Relaxed point defects in ZrTaN3 (Pnma)

Each is one defect in a periodic cell, named by the atoms that it adds and removes. Nearby atoms may have rearranged, and its site needn't be the most stable one. Unless it was free, the lattice is the bulk crystal's, which may come from another functional.

B in place of one N atom (BN71Ta24Zr24, charge -2), loosely relaxed in r2SCAN:
120
Lattice="5.7356 -9.2843 0 5.7356 9.2843 0 0 0 12.0896" pbc="T T T"
Ta 4.297 -6.903 0.581
Ta 4.293 -3.846 0.614
Ta 4.31 -0.78 0.602
Ta 10.035 -0.832 0.578
Ta 4.311 2.329 0.602
Ta 4.293 5.396 0.613
N 6.468 -6.951 0.761
N 6.496 -3.862 0.753
N 0.733 -0.786 0.761
N 6.51 -0.765 0.751
N 6.51 2.313 0.751
N 6.495 5.411 0.753
N 8.894 0.774 1.051
N 3.058 -2.321 1.238
N 8.82 -2.306 1.223
N 3.075 0.773 1.241
N 3.057 3.869 1.237
N 8.819 3.855 1.224
Zr 6.635 -2.315 2.436
Zr 6.601 0.774 2.435
Zr 6.636 3.862 2.436
Zr 6.641 -5.412 2.454
Zr 0.873 0.773 2.483
Zr 6.641 6.959 2.454
N 4.92 -6.964 2.597
N 4.931 -3.867 2.6
N 4.928 -0.775 2.602
N 10.655 -0.772 2.597
N 4.927 2.322 2.601
N 4.931 5.414 2.599
N 7.798 -3.854 3.447
N 7.802 -0.753 3.42
N 7.802 2.3 3.42
N 7.798 5.401 3.447
N 2.052 -0.773 3.468
N 2.052 2.32 3.468
Zr 3.769 -5.419 3.602
Zr 3.766 -2.32 3.609
Zr 9.504 -2.319 3.6
Zr 3.759 0.773 3.625
Zr 9.499 0.773 3.604
Zr 3.766 3.867 3.609
N 5.901 -8.511 4.827
N 5.905 -5.408 4.816
N 5.9 -2.31 4.797
N 5.898 0.774 4.787
N 5.9 3.858 4.797
N 5.905 6.955 4.816
N 3.601 -3.858 5.296
N 3.587 -0.756 5.32
N 9.333 -0.771 5.283
N 3.587 2.305 5.32
N 9.333 2.321 5.284
N 3.601 5.407 5.295
Ta 7.132 -3.86 5.435
Ta 7.126 -0.769 5.404
Ta 7.125 2.318 5.404
Ta 7.132 5.409 5.435
Ta 7.129 -6.958 5.477
Ta 1.393 -0.778 5.477
Ta 4.316 -5.403 6.636
Ta 10.037 0.773 6.629
Ta 4.315 6.949 6.634
Ta 4.312 -2.314 6.662
Ta 4.284 0.773 6.69
N 7.828 0.773 6.749
Ta 4.312 3.86 6.663
N 7.845 -5.405 6.794
N 2.109 -2.333 6.793
N 7.835 -2.302 6.758
N 7.834 3.848 6.759
N 2.068 0.773 6.861
N 5.536 -6.941 7.247
N 5.535 8.489 7.246
N 5.554 -3.844 7.254
N 5.538 -0.76 7.273
N 5.538 2.307 7.274
N 5.553 5.391 7.253
Zr 7.671 -0.772 8.445
Zr 7.672 2.321 8.445
Zr 7.698 -3.874 8.464
Zr 1.947 -0.782 8.542
Zr 1.946 2.33 8.545
Zr 7.698 5.422 8.464
N 3.638 -5.331 8.594
N 9.373 -2.405 8.594
N 3.662 -2.308 8.645
N 9.369 0.774 8.597
N 3.662 3.856 8.646
N 3.647 0.774 8.677
N 6.539 -5.37 9.498
N 6.545 -2.312 9.488
N 6.549 0.774 9.487
N 6.545 3.859 9.488
N 6.539 6.919 9.496
Zr 4.772 -6.871 9.576
Zr 10.508 -0.866 9.572
Zr 4.84 -3.832 9.656
Zr 4.834 -0.768 9.663
Zr 4.834 2.314 9.663
Zr 4.839 5.38 9.655
B 0.568 0.774 9.786
N 8.462 -0.782 10.847
N 8.462 2.33 10.848
N 2.701 -3.866 10.885
N 8.438 -3.871 10.884
N 2.772 -0.816 10.914
N 2.772 2.364 10.914
N 5.32 -8.513 11.015
N 4.997 -5.386 11.336
N 4.999 6.933 11.334
N 5.026 -2.322 11.355
N 5.031 0.773 11.353
N 5.027 3.869 11.355
Ta 7.182 -5.417 11.488
Ta 1.448 -2.32 11.487
Ta 7.223 -2.325 11.468
Ta 7.24 0.774 11.47
Ta 7.221 3.873 11.468
Ta 1.657 0.774 11.632

B in place of one N atom (BN71Ta24Zr24), loosely relaxed in r2SCAN:
120
Lattice="5.7356 -9.2843 0 5.7356 9.2843 0 0 0 12.0896" pbc="T T T"
Ta 4.273 -6.889 0.587
Ta 4.283 -3.839 0.623
Ta 4.383 -0.809 0.609
Ta 10.011 -0.844 0.583
Ta 4.382 2.357 0.61
Ta 4.283 5.386 0.622
N 6.453 -6.967 0.75
N 6.485 -3.867 0.741
N 0.717 -0.769 0.748
N 6.485 5.416 0.741
N 6.538 -0.775 0.756
N 6.538 2.323 0.755
N 8.899 0.774 1.035
N 3.067 -2.298 1.23
N 8.828 -2.316 1.234
N 3.066 3.845 1.23
N 8.827 3.864 1.237
N 3.063 0.774 1.255
Zr 6.654 -2.321 2.45
Zr 6.621 0.774 2.446
Zr 6.653 3.869 2.449
Zr 6.64 -5.416 2.464
Zr 0.841 0.774 2.499
Zr 6.641 6.964 2.464
N 4.909 -6.964 2.605
N 4.931 -3.864 2.601
N 4.939 -0.765 2.595
N 10.645 -0.772 2.605
N 4.939 2.312 2.595
N 4.931 5.413 2.601
N 7.799 -3.864 3.444
N 7.807 -0.755 3.436
N 7.807 2.303 3.436
N 7.799 5.411 3.445
N 2.045 -0.768 3.459
N 2.046 2.315 3.459
Zr 3.773 -5.415 3.613
Zr 3.767 -2.318 3.608
Zr 9.508 -2.322 3.612
Zr 3.75 0.773 3.625
Zr 9.495 0.773 3.629
Zr 3.768 3.865 3.608
N 5.889 -8.511 4.827
N 5.897 -5.409 4.815
N 5.898 -2.309 4.798
N 5.891 0.774 4.795
N 5.899 3.856 4.798
N 5.896 6.957 4.816
N 3.599 -3.861 5.297
N 3.593 -0.761 5.307
N 9.345 -0.77 5.303
N 3.593 2.31 5.307
N 9.345 2.32 5.303
N 3.599 5.409 5.297
Ta 7.129 -3.862 5.437
Ta 7.123 -0.769 5.413
Ta 7.123 2.317 5.412
Ta 7.129 5.412 5.437
Ta 7.127 -6.96 5.451
Ta 1.391 -0.775 5.451
Ta 4.315 -5.396 6.631
Ta 4.314 6.941 6.63
Ta 4.315 -2.312 6.656
Ta 4.287 0.773 6.676
Ta 10.034 0.773 6.652
Ta 4.313 3.857 6.658
N 7.841 -5.41 6.785
N 2.106 -2.328 6.785
N 7.836 -2.3 6.761
N 2.065 0.773 6.829
N 7.829 0.773 6.763
N 7.834 3.846 6.761
N 5.543 -6.937 7.283
N 5.56 -3.839 7.252
N 5.54 -0.758 7.279
N 5.539 2.306 7.28
N 5.558 5.387 7.253
N 5.542 8.486 7.286
Zr 7.675 -0.769 8.446
Zr 7.674 2.318 8.445
Zr 7.689 -3.871 8.458
Zr 1.933 -0.794 8.486
Zr 1.93 2.343 8.487
Zr 7.689 5.419 8.458
N 3.631 -5.313 8.597
N 9.367 -2.423 8.597
N 3.648 -2.296 8.64
N 9.398 0.774 8.615
N 3.647 3.844 8.64
N 3.626 0.773 8.658
N 6.528 -5.36 9.498
N 6.543 -2.306 9.493
N 6.551 0.774 9.496
N 6.543 3.853 9.493
N 6.529 6.91 9.497
Zr 4.767 -6.798 9.572
Zr 10.505 -0.939 9.57
Zr 4.827 -0.753 9.642
Zr 4.825 2.299 9.64
Zr 4.821 -3.793 9.65
Zr 4.82 5.339 9.65
B 0.555 0.777 9.812
N 5.379 -8.511 10.913
N 2.691 -3.856 10.894
N 8.427 -3.881 10.895
N 2.718 -0.78 10.867
N 8.481 -0.786 10.852
N 2.715 2.326 10.864
N 8.479 2.334 10.851
N 4.978 -5.372 11.33
N 4.979 6.918 11.329
N 5.012 -2.297 11.356
N 5.025 0.773 11.366
N 5.013 3.841 11.355
Ta 7.148 -5.416 11.492
Ta 7.222 -2.328 11.457
Ta 7.251 0.773 11.472
Ta 7.221 3.875 11.456
Ta 7.149 6.961 11.491
Ta 1.854 0.772 11.776

B in place of one N atom (BN71Ta24Zr24, charge +2), loosely relaxed in r2SCAN:
120
Lattice="5.7356 -9.2843 0 5.7356 9.2843 0 0 0 12.0896" pbc="T T T"
N 6.451 -6.881 0.644
Ta 4.26 -3.858 0.598
N 0.716 -0.857 0.644
Ta 4.259 -0.773 0.627
Ta 9.935 -0.801 0.552
Ta 4.258 2.319 0.627
Ta 9.935 2.348 0.553
Ta 4.26 5.405 0.597
N 6.449 -3.876 0.752
N 6.454 -0.783 0.773
N 6.455 2.331 0.773
N 6.45 5.424 0.752
N 8.755 -2.347 1.225
N 3.016 0.773 1.182
N 8.731 0.773 1.193
N 8.755 3.893 1.226
N 3.036 -2.305 1.276
N 3.034 3.851 1.274
Zr 0.764 0.772 2.03
Zr 6.637 -5.444 2.433
Zr 6.637 6.991 2.432
Zr 6.639 -2.339 2.455
Zr 6.605 0.773 2.467
Zr 6.638 3.885 2.455
N 4.895 -6.986 2.554
N 4.927 -3.886 2.616
N 4.886 -0.773 2.623
N 10.63 -0.753 2.553
N 4.886 2.318 2.623
N 4.926 5.431 2.615
N 7.77 -0.786 3.449
N 7.771 2.332 3.449
N 7.789 -3.908 3.451
N 1.829 -0.512 3.503
Zr 9.448 0.773 3.528
N 1.83 2.057 3.503
N 7.789 5.453 3.451
Zr 3.779 -5.441 3.577
Zr 3.797 -2.361 3.61
Zr 9.516 -2.297 3.578
Zr 3.758 0.773 3.638
Zr 3.796 3.907 3.611
B 1.363 0.774 4.111
N 5.924 -2.328 4.821
N 5.905 0.773 4.833
N 5.921 3.874 4.822
N 5.936 -5.449 4.872
N 5.936 6.996 4.872
N 3.62 -3.897 5.297
N 3.594 -0.816 5.301
N 9.405 -0.702 5.269
N 9.404 2.252 5.271
N 3.594 2.362 5.301
N 3.62 5.447 5.296
Ta 7.149 -3.848 5.431
Ta 7.141 -0.766 5.439
Ta 7.141 2.314 5.438
Ta 7.148 5.397 5.43
Ta 7.184 -6.905 5.633
Ta 1.448 -0.83 5.633
Ta 4.345 -5.412 6.616
Ta 4.346 6.959 6.618
Ta 4.368 -2.33 6.68
Ta 4.344 0.773 6.676
Ta 10.012 0.774 6.696
Ta 4.368 3.876 6.679
N 7.9 -5.378 6.819
N 2.161 -2.359 6.819
N 7.878 -2.298 6.775
N 7.84 0.774 6.814
N 7.878 3.846 6.774
N 2.134 0.773 6.918
N 5.607 -7.006 7.192
N 5.606 8.553 7.192
N 5.566 -3.876 7.267
N 5.56 -0.772 7.259
N 5.56 2.319 7.259
N 5.565 5.424 7.267
Zr 7.708 -3.857 8.502
Zr 7.702 -0.77 8.503
Zr 7.701 2.317 8.503
Zr 7.709 5.404 8.503
N 3.703 -5.433 8.622
N 9.439 -2.303 8.623
Zr 2.012 -0.77 8.564
Zr 2.013 2.317 8.564
N 3.703 -2.317 8.656
N 3.726 0.774 8.676
N 9.426 0.775 8.661
N 3.704 3.865 8.656
N 6.55 -5.418 9.479
N 6.561 -2.317 9.497
N 0.816 0.774 9.486
N 6.572 0.774 9.51
N 6.561 3.865 9.497
N 6.549 6.966 9.479
Zr 4.829 -3.867 9.643
Zr 4.828 5.414 9.642
Zr 4.836 -6.95 9.652
Zr 4.851 -0.775 9.675
Zr 10.571 -0.786 9.652
Zr 4.851 2.322 9.675
N 2.704 -0.791 10.842
N 2.703 2.337 10.841
N 2.687 -3.871 10.88
N 8.422 -3.866 10.879
N 8.426 -0.78 10.899
N 8.426 2.328 10.9
N 4.958 -5.382 11.308
N 4.957 6.928 11.309
N 4.985 -2.313 11.351
Ta 1.519 0.773 11.39
N 5.007 0.773 11.36
N 10.743 0.772 11.369
N 4.985 3.859 11.351
Ta 7.162 -5.403 11.468
Ta 7.189 -2.33 11.5
Ta 7.186 0.773 11.531
Ta 7.189 3.877 11.5
Ta 7.161 6.949 11.467

B in place of one N atom (BN71Ta24Zr24, charge +4), loosely relaxed in r2SCAN:
120
Lattice="5.7356 -9.2843 0 5.7356 9.2843 0 0 0 12.0896" pbc="T T T"
Ta 4.261 -3.863 0.575
Ta 4.262 -0.786 0.579
Ta 10.003 -0.791 0.572
Ta 4.262 2.334 0.579
Ta 10.003 2.339 0.571
Ta 4.262 5.411 0.575
N 6.472 -6.923 0.729
N 6.463 -3.862 0.73
N 0.737 -0.814 0.729
N 6.465 -0.774 0.746
N 6.466 2.322 0.746
N 6.464 5.41 0.729
N 2.946 0.774 1.115
N 3.025 -2.319 1.201
N 8.793 -2.315 1.212
N 8.788 0.773 1.164
N 3.025 3.865 1.201
N 8.793 3.861 1.212
Zr 0.883 0.773 2.32
Zr 6.623 -5.43 2.441
Zr 6.611 -2.331 2.407
Zr 6.539 0.773 2.416
Zr 6.61 3.877 2.407
Zr 6.623 6.976 2.441
N 4.934 -7.007 2.596
N 4.913 -3.869 2.591
N 4.854 -0.752 2.577
N 10.669 -0.731 2.597
N 4.854 2.298 2.577
N 4.913 5.416 2.59
N 7.782 -3.866 3.44
N 7.744 -0.783 3.418
Zr 9.383 0.773 3.433
N 7.744 2.328 3.418
N 7.782 5.411 3.441
Zr 3.755 -5.425 3.535
Zr 9.49 -2.314 3.535
N 1.975 -0.723 3.515
N 1.977 2.27 3.513
Zr 3.764 -2.33 3.567
Zr 3.764 3.876 3.568
Zr 3.695 0.773 3.651
N 5.887 -2.313 4.806
N 5.888 0.773 4.792
N 5.887 3.86 4.807
N 5.909 -5.416 4.865
N 5.908 6.963 4.866
N 9.384 -0.709 5.222
N 9.384 2.259 5.222
N 3.607 -3.9 5.3
N 3.623 -0.767 5.33
N 3.623 2.315 5.33
N 3.607 5.449 5.299
Ta 7.133 -3.81 5.417
Ta 7.089 -0.768 5.381
Ta 7.088 2.316 5.381
Ta 7.133 5.359 5.418
Ta 7.229 -6.815 5.521
Ta 1.494 -0.922 5.521
Ta 9.748 0.775 6.521
Ta 4.336 -5.394 6.562
Ta 4.373 -2.326 6.645
Ta 4.373 3.872 6.644
Ta 4.339 6.941 6.562
N 7.879 -2.289 6.741
Ta 4.391 0.773 6.689
N 7.879 3.835 6.741
N 7.904 -5.407 6.793
N 2.167 -2.332 6.795
N 1.918 0.772 6.779
N 7.744 0.773 6.774
N 5.631 -7.167 7.093
N 5.629 8.713 7.095
N 5.585 -3.882 7.223
N 5.585 5.43 7.225
N 5.575 -0.77 7.259
N 5.575 2.319 7.26
B 0.537 0.773 7.524
Zr 7.724 -3.819 8.478
Zr 7.709 -0.764 8.474
Zr 7.71 2.313 8.473
Zr 7.724 5.367 8.479
N 3.726 -5.441 8.574
N 3.722 -2.338 8.63
N 9.461 -2.296 8.575
Zr 2.072 -0.875 8.596
N 3.695 0.775 8.597
N 9.38 0.774 8.611
Zr 2.072 2.423 8.596
N 3.721 3.887 8.63
N 0.722 0.774 9.149
N 6.567 -5.403 9.458
N 6.574 -2.312 9.479
N 6.573 0.774 9.495
N 6.574 3.859 9.478
N 6.566 6.951 9.458
Zr 4.858 -3.875 9.635
Zr 4.858 5.422 9.634
Zr 4.822 -6.963 9.651
Zr 4.89 -0.772 9.66
Zr 10.558 -0.774 9.65
Zr 4.89 2.32 9.66
N 2.673 -0.766 10.795
N 2.672 2.314 10.794
N 2.706 -3.873 10.857
N 8.441 -3.864 10.857
N 8.464 -0.773 10.868
N 8.464 2.321 10.868
N 4.997 -5.412 11.302
N 4.996 -2.304 11.323
N 4.994 0.773 11.331
N 10.834 0.773 11.281
N 4.996 3.85 11.323
N 4.997 6.958 11.303
Ta 7.174 -5.402 11.491
Ta 7.223 -2.32 11.47
Ta 1.543 0.773 11.526
Ta 7.217 0.773 11.498
Ta 7.222 3.865 11.47
Ta 7.174 6.948 11.492

B in place of one N atom (BN71Ta24Zr24, charge -1, atomic moments summing to 0.7 μB), loosely relaxed in r2SCAN:
120
Lattice="5.7356 -9.2843 0 5.7356 9.2843 0 0 0 12.0896" pbc="T T T"
Ta 4.27 -3.867 0.603
Ta 4.269 -0.776 0.598
Ta 10.012 -0.776 0.594
Ta 4.269 2.322 0.598
Ta 10.011 2.323 0.595
Ta 4.27 5.415 0.602
N 6.471 -6.952 0.74
N 6.468 -3.869 0.744
N 0.735 -0.785 0.74
N 6.469 -0.776 0.746
N 6.469 2.323 0.747
N 6.468 5.416 0.745
N 3.041 -2.323 1.213
N 8.774 -2.325 1.214
N 3.045 0.772 1.204
N 8.762 0.772 1.192
N 3.041 3.869 1.212
N 8.774 3.871 1.212
Zr 6.634 -5.419 2.446
Zr 6.629 -2.325 2.44
Zr 0.916 0.773 2.44
Zr 6.615 0.773 2.438
Zr 6.629 3.872 2.441
Zr 6.635 6.965 2.447
N 4.894 -6.943 2.58
N 4.904 -3.869 2.593
N 4.904 -0.771 2.593
N 10.631 -0.793 2.58
N 4.903 2.317 2.593
N 4.904 5.413 2.594
N 7.773 -3.866 3.441
N 2.059 -0.802 3.444
N 7.757 -0.783 3.435
N 2.056 2.347 3.445
N 7.755 2.329 3.435
N 7.774 5.411 3.441
Zr 9.445 0.774 3.542
Zr 3.749 -5.412 3.591
Zr 3.763 -2.321 3.6
Zr 9.488 -2.326 3.59
Zr 3.758 0.773 3.613
Zr 3.761 3.867 3.598
B 5.796 -8.514 4.747
N 5.913 -5.411 4.84
N 5.914 -2.322 4.833
N 5.917 0.772 4.834
N 5.912 3.868 4.834
N 5.913 6.956 4.839
N 3.607 -3.858 5.286
N 3.626 -0.762 5.296
N 9.332 -0.794 5.276
N 3.625 2.309 5.295
N 9.329 2.343 5.275
N 3.606 5.406 5.286
Ta 7.133 -3.876 5.441
Ta 7.139 -0.773 5.439
Ta 7.137 2.322 5.44
Ta 7.133 5.425 5.442
Ta 7.172 -6.957 5.468
Ta 1.441 -0.778 5.469
Ta 4.346 -5.417 6.639
Ta 4.349 -2.327 6.648
Ta 10.063 0.771 6.619
Ta 4.348 3.871 6.646
Ta 4.347 6.961 6.64
Ta 4.354 0.772 6.659
N 7.883 -5.413 6.818
N 2.148 -2.329 6.817
N 7.87 -2.322 6.801
N 2.155 0.771 6.839
N 7.866 0.773 6.799
N 7.87 3.866 6.802
N 5.558 -6.954 7.253
N 5.565 -3.864 7.262
N 5.565 -0.776 7.269
N 5.565 2.323 7.267
N 5.565 5.411 7.261
N 5.558 8.501 7.256
Zr 7.714 -3.865 8.493
Zr 1.982 -0.774 8.503
Zr 7.711 -0.773 8.492
Zr 1.982 2.32 8.501
Zr 7.711 2.319 8.493
Zr 7.715 5.41 8.494
N 3.697 -5.416 8.647
N 9.432 -2.322 8.647
N 3.702 -2.325 8.65
N 3.708 0.774 8.66
N 9.423 0.774 8.67
N 3.702 3.872 8.65
N 6.565 -5.415 9.494
N 6.565 -2.321 9.494
N 0.832 0.773 9.498
N 6.567 0.773 9.495
N 6.565 3.868 9.495
N 6.565 6.962 9.494
Zr 4.834 -6.966 9.639
Zr 4.84 -3.871 9.644
Zr 4.84 -0.775 9.646
Zr 10.568 -0.772 9.638
Zr 4.841 2.321 9.646
Zr 4.84 5.417 9.644
N 2.694 -3.869 10.867
N 8.429 -3.868 10.867
N 2.695 -0.775 10.869
N 8.431 -0.778 10.869
N 2.696 2.322 10.87
N 8.432 2.325 10.868
N 5 -5.414 11.34
N 5.004 -2.323 11.341
N 5.008 0.772 11.345
N 10.743 0.772 11.345
N 5.004 3.869 11.342
N 5 6.959 11.339
Ta 7.197 -5.417 11.487
Ta 1.461 -2.323 11.487
Ta 7.202 -2.325 11.486
Ta 1.465 0.773 11.496
Ta 7.206 0.773 11.492
Ta 7.202 3.869 11.487

B in place of one N atom (BN71Ta24Zr24, charge +1, atomic moments summing to 2.1 μB), loosely relaxed in r2SCAN:
120
Lattice="5.7356 -9.2843 0 5.7356 9.2843 0 0 0 12.0896" pbc="T T T"
Ta 4.268 -3.869 0.6
Ta 4.262 -0.774 0.6
Ta 10.002 -0.778 0.588
Ta 4.262 2.323 0.6
Ta 10.001 2.326 0.588
Ta 4.268 5.416 0.601
N 6.47 -6.954 0.738
N 6.467 -3.867 0.748
N 0.734 -0.784 0.739
N 6.463 -0.774 0.749
N 6.463 2.321 0.749
N 6.467 5.415 0.748
N 3.041 -2.323 1.216
N 8.78 -2.321 1.216
N 3.034 0.773 1.205
N 8.764 0.773 1.2
N 3.039 3.869 1.216
N 8.779 3.867 1.217
Zr 6.634 -2.324 2.444
Zr 0.902 0.774 2.401
Zr 6.605 0.773 2.443
Zr 6.632 3.872 2.444
Zr 6.638 -5.423 2.455
Zr 6.64 6.97 2.457
N 4.907 -6.965 2.59
N 4.911 -3.87 2.599
N 4.899 -0.77 2.597
N 10.644 -0.772 2.591
N 4.899 2.315 2.597
N 4.91 5.416 2.599
N 7.78 -3.868 3.443
N 7.758 -0.781 3.442
N 7.757 2.328 3.441
N 7.78 5.412 3.443
N 2.038 -0.766 3.465
Zr 9.426 0.774 3.526
N 2.036 2.311 3.465
Zr 3.769 -5.418 3.584
Zr 3.77 -2.323 3.593
Zr 9.504 -2.319 3.585
Zr 3.745 0.773 3.607
Zr 3.77 3.871 3.592
B 5.782 -8.519 4.764
N 5.927 -5.419 4.844
N 5.913 -2.319 4.827
N 5.906 0.772 4.833
N 5.912 3.865 4.829
N 5.925 6.964 4.845
N 3.613 -3.873 5.292
N 3.635 -0.784 5.296
N 9.358 -0.758 5.276
N 3.633 2.331 5.295
N 9.356 2.307 5.276
N 3.612 5.421 5.291
Ta 7.135 -3.846 5.43
Ta 7.13 -0.768 5.436
Ta 7.129 2.316 5.436
Ta 7.134 5.396 5.43
Ta 1.488 -0.837 5.517
Ta 1.483 2.386 5.512
Ta 4.346 -5.416 6.629
Ta 4.348 6.961 6.631
Ta 4.36 -2.329 6.66
Ta 4.353 0.773 6.653
Ta 10.033 0.772 6.656
Ta 4.359 3.873 6.658
N 7.888 -5.405 6.803
N 2.151 -2.336 6.802
N 7.875 -2.312 6.786
N 2.134 0.771 6.797
N 7.854 0.772 6.801
N 7.874 3.856 6.785
N 5.578 -6.974 7.233
N 5.577 8.52 7.236
N 5.571 -3.869 7.26
N 5.564 -0.772 7.267
N 5.564 2.319 7.267
N 5.571 5.416 7.261
Zr 7.708 -3.861 8.497
Zr 1.973 -0.776 8.527
Zr 7.703 -0.773 8.496
Zr 1.975 2.321 8.524
Zr 7.705 2.318 8.496
Zr 7.707 5.405 8.498
N 3.699 -5.421 8.634
N 3.693 -2.322 8.645
N 9.434 -2.316 8.635
N 3.686 0.773 8.639
N 3.693 3.869 8.645
N 9.425 0.773 8.659
N 6.561 -5.414 9.487
N 6.562 -2.319 9.489
N 0.824 0.774 9.491
N 6.561 0.774 9.494
N 6.562 3.864 9.489
N 6.561 6.959 9.488
Zr 4.83 -6.961 9.645
Zr 4.833 -3.87 9.642
Zr 4.841 -0.775 9.648
Zr 10.567 -0.778 9.645
Zr 4.839 2.321 9.647
Zr 4.833 5.415 9.641
N 2.691 -3.872 10.871
N 8.426 -3.865 10.87
N 2.691 -0.777 10.865
N 8.432 -0.776 10.876
N 2.69 2.323 10.866
N 8.431 2.322 10.876
N 4.999 -5.415 11.334
N 4.998 -2.322 11.336
N 4.999 0.773 11.337
N 10.741 0.773 11.341
N 4.999 3.867 11.336
N 4.999 6.959 11.334
Ta 7.197 -5.414 11.49
Ta 1.461 -2.325 11.491
Ta 7.202 -2.323 11.488
Ta 1.47 0.772 11.481
Ta 7.204 0.772 11.498
Ta 7.202 3.868 11.489

B in place of one N atom (BN71Ta24Zr24, charge +3, atomic moments summing to 0.6 μB), loosely relaxed in r2SCAN:
120
Lattice="5.7356 -9.2843 0 5.7356 9.2843 0 0 0 12.0896" pbc="T T T"
Ta 4.261 -3.842 0.585
Ta 9.964 -0.813 0.608
Ta 9.963 2.362 0.609
Ta 4.26 5.39 0.585
N 6.462 -3.884 0.712
Ta 4.308 -0.759 0.654
Ta 4.309 2.307 0.653
N 6.461 5.433 0.711
N 6.447 -6.937 0.798
N 0.709 -0.798 0.798
N 6.5 -0.772 0.753
N 6.501 2.322 0.753
N 3.013 -2.277 1.142
N 8.809 0.774 1.131
N 3.014 3.825 1.143
N 8.779 -2.323 1.204
N 3.016 0.774 1.23
N 8.779 3.871 1.205
Zr 6.632 -2.312 2.442
Zr 6.626 0.774 2.438
Zr 6.633 3.861 2.442
Zr 6.612 -5.4 2.46
Zr 6.612 6.95 2.461
N 4.888 -6.963 2.604
N 4.906 -3.851 2.575
N 4.921 -0.773 2.595
N 10.624 -0.773 2.604
Zr 0.845 0.775 2.578
N 4.922 2.322 2.595
N 4.906 5.4 2.575
N 7.784 -3.866 3.439
N 7.784 5.413 3.44
N 2.043 -0.787 3.454
N 7.782 -0.756 3.463
N 2.043 2.335 3.454
N 7.783 2.304 3.463
Zr 3.751 -5.411 3.607
Zr 3.75 -2.324 3.618
Zr 9.486 -2.325 3.606
Zr 3.743 0.774 3.596
Zr 9.469 0.773 3.634
Zr 3.75 3.872 3.617
N 5.902 -8.51 4.825
N 5.893 -5.414 4.825
N 5.896 -2.315 4.831
N 5.897 3.863 4.831
N 5.894 6.963 4.825
N 5.851 0.774 4.876
N 3.604 -3.877 5.297
N 3.609 -0.782 5.282
N 9.357 -0.767 5.312
N 3.609 2.332 5.282
N 9.358 2.317 5.312
N 3.604 5.427 5.296
Ta 7.133 -6.958 5.418
Ta 7.126 -3.866 5.435
Ta 1.397 -0.777 5.418
Ta 7.133 -0.778 5.447
Ta 7.133 2.327 5.445
Ta 7.125 5.415 5.436
Ta 4.32 -5.409 6.626
Ta 4.336 -2.324 6.64
Ta 4.359 0.774 6.57
Ta 4.335 3.872 6.64
Ta 4.32 6.957 6.626
Ta 10.063 0.774 6.652
N 7.86 -5.407 6.77
N 2.124 -2.329 6.771
N 7.852 -2.31 6.783
N 2.137 0.774 6.793
N 7.85 0.774 6.785
N 7.852 3.857 6.784
N 5.583 -6.964 7.316
N 5.563 -3.864 7.269
N 5.533 -0.75 7.303
N 5.532 2.3 7.304
N 5.562 5.413 7.268
N 5.583 8.513 7.315
Zr 1.934 -0.866 8.363
Zr 1.932 2.417 8.364
Zr 7.697 -3.841 8.472
Zr 7.71 -0.761 8.468
Zr 7.709 2.31 8.468
Zr 7.698 5.391 8.473
N 3.66 -5.394 8.635
N 3.66 -2.307 8.633
N 9.395 -2.339 8.635
N 9.428 0.775 8.628
N 3.66 3.857 8.633
N 3.557 0.774 8.795
N 6.544 -5.432 9.497
N 6.551 -2.322 9.488
N 6.551 0.775 9.492
N 6.552 3.872 9.487
N 6.545 6.982 9.496
Zr 4.79 -6.894 9.603
Zr 4.823 -3.848 9.63
Zr 4.905 -0.824 9.629
Zr 10.528 -0.84 9.602
Zr 4.904 2.374 9.628
Zr 4.823 5.398 9.63
B 2.963 0.775 10.146
N 2.595 -0.537 10.717
N 2.594 2.086 10.716
N 8.414 -3.893 10.872
N 2.679 -3.842 10.871
N 8.442 -0.781 10.855
N 8.441 2.331 10.853
N 10.846 0.774 11.164
N 4.987 -5.397 11.33
N 4.98 -2.278 11.334
N 4.98 3.825 11.333
N 4.988 6.946 11.329
N 4.983 0.774 11.352
Ta 7.161 -5.378 11.498
Ta 7.195 -2.308 11.48
Ta 7.218 0.774 11.476
Ta 7.194 3.856 11.48
Ta 7.162 6.926 11.498
Ta 1.27 0.774 11.796
